Relaxed structures from a DFT study of an ordered monolayer of the thiol C6HF5S (R-SH → RS* + H*, R = pentafluorophenyl, H* on a surface anion) on bare Cu2O(111)

They can include metastable forms, forms that only their symmetry keeps from distorting, and reference structures, such as a clean host or a free molecule. Many lattices were held, and may come from another functional. Learned potentials proposed many of the starting structures, and made any amorphous part.

A slab (12 C, 32 Cu, 10 F, 2 H, 16 O and 2 S atoms), relaxed in rev-vdW-DF2 with the first 24 atoms held:
74
Lattice="0 10.3618 0 -5.9824 0 0 0 0 36" pbc="T T F"
O -2.482 1.739 1
O -5.474 6.92 1
Cu -1.04 2.603 1.627
Cu -4.031 7.784 1.627
Cu -2.604 0.077 1.687
Cu -3.858 2.662 1.716
Cu -5.595 5.258 1.687
Cu -0.867 7.843 1.716
O -5.477 3.472 2.111
O -2.486 8.653 2.111
Cu -2.011 4.684 2.224
Cu -5.002 9.865 2.224
O -0.15 0.395 3.472
O -3.141 5.576 3.472
Cu -5.933 3.676 3.914
Cu -2.941 8.857 3.914
Cu -4.649 1.229 4.211
Cu -1.657 1.218 4.158
Cu -4.649 6.399 4.158
Cu -1.658 6.41 4.211
Cu -3.211 3.872 4.253
Cu -0.219 9.053 4.253
O -3.14 2.11 4.836
O -0.149 7.291 4.836
O -0.227 3.802 5.766
O -3.247 9.046 5.777
Cu -4.684 4.684 6.429
Cu -1.734 4.688 6.442
Cu -3.232 7.306 6.494
Cu -4.742 9.896 6.549
Cu -0.221 2.094 6.566
Cu -1.754 9.883 6.578
Cu -3.147 2.145 6.683
Cu -0.221 7.087 6.681
O -3.21 5.562 7.203
O -0.255 0.37 7.342
O -3.156 2.207 8.538
O -0.295 6.854 8.514
Cu -3.245 0.345 8.688
Cu -4.735 3.27 8.683
Cu -1.802 7.894 8.748
Cu -1.629 3.238 8.835
Cu -4.803 7.892 8.84
H -0.239 5.243 9.016
Cu -5.904 0.853 9.145
Cu -3.21 5.486 9.105
O -0.196 4.292 9.352
O -3.302 8.915 9.389
H -3.262 8.979 10.368
F -1.802 0.014 11.111
S -4.994 1.222 11.098
Cu -4.353 3.307 11.217
S -3.593 5.35 11.253
F -1.663 7.622 11.437
C -2.092 5.403 12.204
C -1.315 6.566 12.222
C -1.257 0.157 12.352
C -0.011 0.765 12.491
C -0.192 6.719 13.023
F -5.443 7.853 12.965
F -2.373 3.219 13.149
C -1.682 4.384 13.074
F -3.154 9.383 13.224
C -1.975 10.015 13.428
C -5.503 0.877 13.798
C -0.579 4.524 13.914
C -5.8 5.69 13.883
F -4.308 1.472 14.018
F -4.704 5.814 14.654
C -1.462 10.14 14.717
F -0.241 3.534 14.767
C -0.228 0.404 14.9
F -2.151 9.663 15.769
F -5.708 0.547 16.141

A slab (12 C, 32 Cu, 10 F, 2 H, 16 O and 2 S atoms), relaxed in rev-vdW-DF2 with the first 24 atoms held:
74
Lattice="0 10.3618 0 -5.9824 0 0 0 0 36" pbc="T T F"
O -2.482 1.739 1
O -5.474 6.92 1
Cu -1.04 2.603 1.627
Cu -4.031 7.784 1.627
Cu -2.604 0.077 1.687
Cu -3.858 2.662 1.716
Cu -5.595 5.258 1.687
Cu -0.867 7.843 1.716
O -5.477 3.472 2.111
O -2.486 8.653 2.111
Cu -2.011 4.684 2.224
Cu -5.002 9.865 2.224
O -0.15 0.395 3.472
O -3.141 5.576 3.472
Cu -5.933 3.676 3.914
Cu -2.941 8.857 3.914
Cu -4.649 1.229 4.211
Cu -1.657 1.218 4.158
Cu -4.649 6.399 4.158
Cu -1.658 6.41 4.211
Cu -3.211 3.872 4.253
Cu -0.219 9.053 4.253
O -3.14 2.11 4.836
O -0.149 7.291 4.836
O -0.225 3.822 5.779
O -3.264 9.01 5.772
Cu -0.259 2.116 6.548
Cu -4.727 4.693 6.522
Cu -1.703 4.696 6.502
Cu -3.204 7.284 6.486
Cu -4.751 9.899 6.502
Cu -1.777 9.859 6.549
Cu -3.26 2.039 6.664
Cu -0.121 7.37 6.697
O -0.274 0.385 7.242
O -3.208 5.551 7.191
O -3.365 1.984 8.498
O -0.159 7.473 8.547
Cu -3.427 0.149 8.824
Cu -0.398 5.635 8.814
Cu -4.888 2.913 8.931
Cu -1.829 2.917 8.917
Cu -1.841 8.135 8.963
Cu -0.501 0.371 9.121
Cu -3.054 5.501 9.081
O -0.362 3.887 9.607
O -3.449 8.839 9.707
Cu -4.731 7.173 9.896
H -0.393 3.984 10.586
H -3.187 9.123 10.615
S -3.748 5.633 11.148
S -0.618 10.047 11.148
F -3.126 1.465 11.395
F -1.035 4.627 12.142
C -0.993 0.932 12.346
C -2.601 6.437 12.251
C -2.206 1.633 12.386
F -4.08 8.283 12.585
C -1.4 5.845 12.652
C -2.927 7.637 12.897
C -0.128 1.144 13.431
C -2.541 2.496 13.423
F -3.706 3.183 13.397
F -4.933 0.481 13.498
C -0.558 6.4 13.61
C -2.106 8.224 13.856
F -5.407 5.77 13.978
C -0.907 7.609 14.21
F -2.463 9.384 14.439
C -0.442 1.998 14.486
C -1.654 2.685 14.48
F -0.097 8.171 15.123
F -5.562 2.169 15.508
F -1.952 3.556 15.466

A slab (12 C, 32 Cu, 10 F, 2 H, 16 O and 2 S atoms), relaxed in rev-vdW-DF2 with the first 24 atoms held:
74
Lattice="0 10.3618 0 -5.9824 0 0 0 0 36" pbc="T T F"
O -2.482 1.739 1
O -5.474 6.92 1
Cu -1.04 2.603 1.627
Cu -4.031 7.784 1.627
Cu -2.604 0.077 1.687
Cu -3.858 2.662 1.716
Cu -5.595 5.258 1.687
Cu -0.867 7.843 1.716
O -5.477 3.472 2.111
O -2.486 8.653 2.111
Cu -2.011 4.684 2.224
Cu -5.002 9.865 2.224
O -0.15 0.395 3.472
O -3.141 5.576 3.472
Cu -5.933 3.676 3.914
Cu -2.941 8.857 3.914
Cu -4.649 1.229 4.211
Cu -1.657 1.218 4.158
Cu -4.649 6.399 4.158
Cu -1.658 6.41 4.211
Cu -3.211 3.872 4.253
Cu -0.219 9.053 4.253
O -3.14 2.11 4.836
O -0.149 7.291 4.836
O -0.207 3.877 5.783
O -3.251 8.967 5.762
Cu -4.74 9.913 6.422
Cu -0.229 2.165 6.538
Cu -3.179 7.215 6.457
Cu -1.755 9.867 6.487
Cu -4.695 4.701 6.571
Cu -1.696 4.697 6.563
Cu -3.19 2.043 6.682
Cu -0.151 7.364 6.689
O -0.252 0.415 7.181
O -3.187 5.532 7.322
O -3.223 1.962 8.539
O -0.127 7.504 8.528
Cu -3.384 0.113 8.732
Cu -1.901 8.045 8.742
H -4.363 8.283 8.66
Cu -1.684 2.907 8.9
Cu -4.725 2.969 8.897
Cu -0.244 5.697 8.864
Cu -0.382 0.11 9.038
Cu -3.345 5.689 9.211
O -3.624 8.678 9.197
O -0.234 3.916 9.574
H -0.25 3.974 10.555
Cu -5.142 7.943 10.858
S -0.613 9.602 11
S -4.188 5.979 11.21
F -4.009 0.961 11.347
F -1.68 4.379 11.816
C -0.126 0.339 12.314
C -4.906 1.053 12.362
C -3.002 6.244 12.513
C -1.884 5.422 12.676
C -0.984 0.486 13.412
C -4.568 1.864 13.441
F -3.406 2.556 13.437
F -2.178 10.208 13.423
C -3.186 7.225 13.499
F -4.264 8.05 13.458
C -0.962 5.595 13.7
F -5.862 4.79 13.791
C -0.658 1.272 14.514
C -5.428 1.96 14.534
C -1.163 6.594 14.649
C -2.297 7.398 14.558
F -2.526 8.336 15.495
F -1.51 1.379 15.553
F -5.097 2.722 15.591
F -0.281 6.763 15.65

A slab (32 Cu and 16 O atoms), relaxed in rev-vdW-DF2 with the first 24 atoms held:
48
Lattice="0 10.3618 0 -5.9824 0 0 0 0 36" pbc="T T F"
O -2.482 1.739 1
O -5.474 6.92 1
Cu -1.04 2.603 1.627
Cu -4.031 7.784 1.627
Cu -2.604 0.077 1.687
Cu -3.858 2.662 1.716
Cu -5.595 5.258 1.687
Cu -0.867 7.843 1.716
O -5.477 3.472 2.111
O -2.486 8.653 2.111
Cu -2.011 4.684 2.224
Cu -5.002 9.865 2.224
O -0.15 0.395 3.472
O -3.141 5.576 3.472
Cu -5.933 3.676 3.914
Cu -2.941 8.857 3.914
Cu -4.649 1.229 4.211
Cu -1.657 1.218 4.158
Cu -4.649 6.399 4.158
Cu -1.658 6.41 4.211
Cu -3.211 3.872 4.253
Cu -0.219 9.053 4.253
O -3.14 2.11 4.836
O -0.149 7.291 4.836
O -3.328 9.031 5.747
O -0.151 3.849 5.776
Cu -0.249 2.09 6.404
Cu -3.191 7.274 6.381
Cu -4.623 4.704 6.473
Cu -1.607 4.738 6.524
Cu -4.828 9.888 6.453
Cu -1.858 9.908 6.484
Cu -3.075 2.23 6.696
Cu -0.344 7.423 6.69
O -0.346 0.371 7.171
O -3.128 5.568 7.184
O -0.6 7.619 8.544
O -2.955 2.4 8.56
Cu -3.827 6.471 8.712
Cu -5.74 1.206 8.784
Cu -1.345 3.223 9.025
Cu -0.239 5.851 9.017
Cu -2.209 8.426 9.038
Cu -3.318 0.65 9.074
Cu -4.505 3.31 9.073
Cu -5.055 8.533 9.111
O -5.952 4.198 9.727
O -3.587 9.363 9.788

A slab (12 C, 48 Cu, 10 F, 2 H, 24 O and 2 S atoms), relaxed in rev-vdW-DF2 with the first 36 atoms held:
98
Lattice="8.9736 5.1809 0 0 10.3618 0 0 0 36" pbc="T T F"
O 0.509 6.92 1
O 6.491 6.92 1
O 3.5 12.101 1
Cu 1.951 7.784 1.627
Cu 7.934 7.784 1.627
Cu 4.942 12.965 1.627
Cu 2.124 2.662 1.716
Cu 0.387 5.258 1.687
Cu 6.369 5.258 1.687
Cu 5.116 7.843 1.716
Cu 3.378 10.439 1.687
Cu 8.107 13.024 1.716
O 0.505 3.472 2.111
O 3.496 8.653 2.111
O 6.487 13.834 2.111
Cu 3.972 4.684 2.224
Cu 0.98 9.865 2.224
Cu 6.963 9.865 2.224
O 2.842 5.576 3.472
O 8.824 5.576 3.472
O 5.833 10.757 3.472
Cu 0.05 3.676 3.914
Cu 6.032 3.676 3.914
Cu 3.041 8.857 3.914
Cu 1.334 1.229 4.211
Cu 1.334 6.399 4.158
Cu 4.325 6.41 4.211
Cu 7.316 6.399 4.158
Cu 4.325 11.579 4.158
Cu 7.316 11.591 4.211
Cu 2.772 3.872 4.253
Cu 5.763 9.053 4.253
Cu 8.754 14.234 4.253
O 2.842 2.11 4.836
O 5.833 7.291 4.836
O 8.824 12.472 4.836
O 5.738 3.913 5.745
O 2.692 8.983 5.754
O 8.766 9.028 5.761
Cu 7.223 4.774 6.527
Cu 1.25 9.883 6.543
Cu 4.189 9.866 6.459
Cu 7.269 9.891 6.475
Cu 5.721 12.543 6.478
Cu 1.263 4.687 6.567
Cu 2.74 7.285 6.555
Cu 8.76 7.334 6.57
Cu 2.751 2.15 6.698
Cu 4.318 4.7 6.689
Cu 5.767 7.335 6.681
Cu 8.707 12.517 6.686
O 5.72 10.756 7.055
O 2.77 5.55 7.283
O 8.748 5.595 7.264
O 2.712 2.223 8.546
O 5.681 7.392 8.511
O 8.501 12.664 8.526
Cu 6.839 13.648 8.589
Cu 4.427 3.164 8.842
Cu 4.137 8.352 8.83
Cu 1.145 3.133 8.904
Cu 5.639 5.415 8.853
Cu 1.156 8.307 8.875
Cu 7.227 8.349 8.893
Cu 2.666 10.754 8.915
Cu 8.596 10.856 8.928
Cu 5.598 11.191 8.883
Cu 8.197 5.458 9.069
Cu 2.953 5.782 9.113
O 2.646 9.057 9.624
O 8.683 9.176 9.597
S 5.407 12.371 10.672
S 6.984 5.838 10.813
O 2.892 6.349 10.949
H 2.877 7.338 10.969
F 0.173 8.879 11.418
F 2.966 3.558 11.577
H 3.594 6.034 11.559
C 3.995 11.766 11.565
F 4.902 9.559 11.674
C 2.951 2.254 11.953
C 7 4.551 12.018
C 3.927 10.438 12.003
C 8.025 13.974 12.178
C 1.882 1.815 12.728
F 4.887 5.33 12.828
C 2.864 9.974 12.769
C 5.911 4.429 12.891
F 0.901 2.662 13.091
F 2.805 8.672 13.134
C 1.844 10.846 13.143
C 7.947 12.929 13.09
F 8.947 12.033 13.187
C 5.804 3.399 13.817
F 0.823 10.407 13.906
C 6.822 12.811 13.907
F 4.714 3.294 14.605
F 6.722 11.798 14.786

A slab (12 C, 48 Cu, 10 F, 2 H, 24 O and 2 S atoms), relaxed in rev-vdW-DF2 with the first 36 atoms held:
98
Lattice="8.9736 5.1809 0 0 10.3618 0 0 0 36" pbc="T T F"
O 0.509 6.92 1
O 6.491 6.92 1
O 3.5 12.101 1
Cu 1.951 7.784 1.627
Cu 7.934 7.784 1.627
Cu 4.942 12.965 1.627
Cu 2.124 2.662 1.716
Cu 0.387 5.258 1.687
Cu 6.369 5.258 1.687
Cu 5.116 7.843 1.716
Cu 3.378 10.439 1.687
Cu 8.107 13.024 1.716
O 0.505 3.472 2.111
O 3.496 8.653 2.111
O 6.487 13.834 2.111
Cu 3.972 4.684 2.224
Cu 0.98 9.865 2.224
Cu 6.963 9.865 2.224
O 2.842 5.576 3.472
O 8.824 5.576 3.472
O 5.833 10.757 3.472
Cu 0.05 3.676 3.914
Cu 6.032 3.676 3.914
Cu 3.041 8.857 3.914
Cu 1.334 1.229 4.211
Cu 1.334 6.399 4.158
Cu 4.325 6.41 4.211
Cu 7.316 6.399 4.158
Cu 4.325 11.579 4.158
Cu 7.316 11.591 4.211
Cu 2.772 3.872 4.253
Cu 5.763 9.053 4.253
Cu 8.754 14.234 4.253
O 2.842 2.11 4.836
O 5.833 7.291 4.836
O 8.824 12.472 4.836
O 5.731 3.864 5.761
O 2.699 8.949 5.773
O 8.809 9.076 5.77
Cu 4.194 4.761 6.34
Cu 7.228 4.752 6.475
Cu 8.784 7.36 6.531
Cu 4.195 9.83 6.462
Cu 1.235 9.869 6.495
Cu 7.28 9.916 6.455
Cu 5.697 12.489 6.471
Cu 1.33 4.696 6.584
Cu 2.775 7.267 6.583
Cu 2.797 2.136 6.684
Cu 5.927 7.25 6.703
Cu 8.517 12.604 6.667
O 5.703 10.72 7.08
O 8.737 5.607 7.197
O 2.802 5.577 7.361
O 2.717 2.106 8.53
O 8.202 12.843 8.503
O 5.993 7.332 8.565
Cu 0.988 8.275 8.741
Cu 3.929 5.109 8.768
Cu 4.375 8.151 8.842
Cu 2.608 10.614 8.79
Cu 1.25 3.174 8.915
Cu 7.441 8.478 8.913
Cu 8.531 11.044 8.906
Cu 5.885 10.577 8.985
Cu 6.708 13.891 9.004
Cu 8.932 5.475 9.091
O 2.704 8.806 9.451
Cu 4.359 12.463 9.453
O 8.887 9.394 9.565
O 5.366 4.642 9.882
Cu 6.804 6.257 9.987
H 2.641 8.811 10.429
H 5.103 4.265 10.748
S 5.752 11.625 10.923
S 8.543 5.802 11.239
F 1.114 8.334 11.641
F 5.716 8.743 11.89
C 4.57 10.836 12
C 8.066 14.697 12.141
F 3.312 2.494 12.228
C 8.881 13.57 12.279
C 4.704 9.494 12.385
C 3.509 11.557 12.566
F 6.006 5.353 12.813
C 6.875 4.313 12.885
F 0.399 6.231 13.143
C 8.55 12.474 13.07
C 3.823 8.894 13.283
C 2.621 10.982 13.471
F 3.966 7.597 13.621
C 6.519 13.6 13.695
C 2.782 9.644 13.832
C 7.356 12.489 13.785
F 1.61 1.338 13.994
F 5.35 3.247 14.368
F 6.994 11.426 14.528
F 1.918 9.07 14.692

A slab (48 Cu and 24 O atoms), relaxed in rev-vdW-DF2 with the first 36 atoms held:
72
Lattice="8.9736 5.1809 0 0 10.3618 0 0 0 36" pbc="T T F"
O 0.509 6.92 1
O 6.491 6.92 1
O 3.5 12.101 1
Cu 1.951 7.784 1.627
Cu 7.934 7.784 1.627
Cu 4.942 12.965 1.627
Cu 2.124 2.662 1.716
Cu 0.387 5.258 1.687
Cu 6.369 5.258 1.687
Cu 5.116 7.843 1.716
Cu 3.378 10.439 1.687
Cu 8.107 13.024 1.716
O 0.505 3.472 2.111
O 3.496 8.653 2.111
O 6.487 13.834 2.111
Cu 3.972 4.684 2.224
Cu 0.98 9.865 2.224
Cu 6.963 9.865 2.224
O 2.842 5.576 3.472
O 8.824 5.576 3.472
O 5.833 10.757 3.472
Cu 0.05 3.676 3.914
Cu 6.032 3.676 3.914
Cu 3.041 8.857 3.914
Cu 1.334 1.229 4.211
Cu 1.334 6.399 4.158
Cu 4.325 6.41 4.211
Cu 7.316 6.399 4.158
Cu 4.325 11.579 4.158
Cu 7.316 11.591 4.211
Cu 2.772 3.872 4.253
Cu 5.763 9.053 4.253
Cu 8.754 14.234 4.253
O 2.842 2.11 4.836
O 5.833 7.291 4.836
O 8.824 12.472 4.836
O 5.825 3.94 5.749
O 8.721 8.946 5.76
O 2.751 9.058 5.765
Cu 1.233 4.641 6.447
Cu 4.279 4.716 6.444
Cu 7.396 4.716 6.448
Cu 2.735 7.309 6.405
Cu 7.265 9.914 6.409
Cu 5.808 12.552 6.424
Cu 8.861 7.245 6.547
Cu 4.262 9.901 6.469
Cu 1.336 9.937 6.636
Cu 2.866 2.105 6.706
Cu 5.945 7.569 6.689
Cu 8.852 12.687 6.695
O 2.719 5.559 7.046
O 5.767 10.797 7.079
O 8.81 5.571 7.391
Cu 7.331 6.207 8.467
O 6.237 7.815 8.529
O 8.893 12.977 8.542
O 3.028 2.143 8.561
Cu 4.783 2.924 8.72
Cu 3.302 5.99 8.754
Cu 6.537 11.342 8.763
Cu 7.129 13.778 8.809
Cu 1.576 3.259 8.929
Cu 1.604 8.385 9.045
Cu 7.708 8.823 9.017
Cu 3.129 10.696 8.98
Cu 0.056 6.025 9.061
Cu 4.608 8.205 9.353
Cu 5.483 5.014 9.556
O 0.288 4.331 9.657
O 3.081 9.095 9.827
O 4.414 6.426 10.122
